Relaxed point defects in CoRuTc2 (Cmcm)

Each is one defect in a periodic cell, named by the atoms that it adds and removes. Nearby atoms may have rearranged, and its site needn't be the most stable one. Unless it was free, the lattice is the bulk crystal's, which may come from another functional.

One Co vacancy (Co15Ru16Tc32), relaxed in r2SCAN:
63
Lattice="-5.2891 0 -8.4567 5.2891 0 -8.4567 5.2891 -9.2373 0" pbc="T T T"
Co 2.645 -7.698 -13.739
Ru 5.289 -7.654 -13.747
Tc 1.294 -5.398 -13.74
Tc 4.007 -5.417 -13.749
Co 0 -3.082 -13.734
Ru 2.641 -3.06 -13.739
Tc -1.347 -0.787 -13.741
Tc 1.347 -0.787 -13.741
Tc 3.947 -8.452 -11.634
Tc 6.631 -8.452 -11.634
Ru 2.645 -6.168 -11.628
Co 5.289 -6.157 -11.611
Tc 1.3 -3.841 -11.619
Tc 3.989 -3.841 -11.636
Ru 0 -1.556 -11.629
Co 2.645 -1.536 -11.628
Ru 0 -7.654 -9.508
Co 2.644 -7.698 -9.517
Ru 5.289 -7.682 -9.518
Co 7.934 -7.698 -9.517
Tc -1.282 -5.417 -9.507
Tc 1.282 -5.417 -9.507
Tc 3.995 -5.398 -9.516
Tc 6.583 -5.398 -9.516
Ru -2.648 -3.06 -9.517
Co 0 -3.082 -9.516
Ru 2.648 -3.06 -9.517
Co 5.289 -3.082 -9.522
Tc -3.942 -0.787 -9.515
Tc -1.342 -0.781 -9.517
Tc 1.342 -0.781 -9.517
Tc 3.942 -0.787 -9.515
Tc 1.343 -8.454 -7.4
Tc 3.944 -8.46 -7.4
Tc 6.634 -8.46 -7.4
Tc 9.236 -8.454 -7.4
Ru 2.653 -6.175 -7.4
Co 5.289 -6.158 -7.4
Ru 7.926 -6.175 -7.4
Tc -1.299 -3.839 -7.4
Tc 1.299 -3.839 -7.4
Tc 3.991 -3.832 -7.4
Tc 6.587 -3.832 -7.4
Ru 0 -1.553 -7.4
Ru 5.289 -1.561 -7.4
Co -2.645 -1.534 -7.4
Co 2.645 -1.534 -7.4
Co 2.644 -7.698 -5.282
Ru 5.289 -7.682 -5.281
Tc 1.282 -5.417 -5.292
Tc 3.995 -5.398 -5.283
Co 0 -3.082 -5.283
Ru 2.648 -3.06 -5.282
Tc -1.342 -0.781 -5.282
Tc 1.342 -0.781 -5.282
Tc 3.947 -8.452 -3.165
Tc 6.631 -8.452 -3.165
Ru 2.645 -6.168 -3.171
Co 5.289 -6.157 -3.188
Tc 1.3 -3.841 -3.18
Tc 3.989 -3.841 -3.163
Ru 0 -1.556 -3.17
Co 2.645 -1.536 -3.171
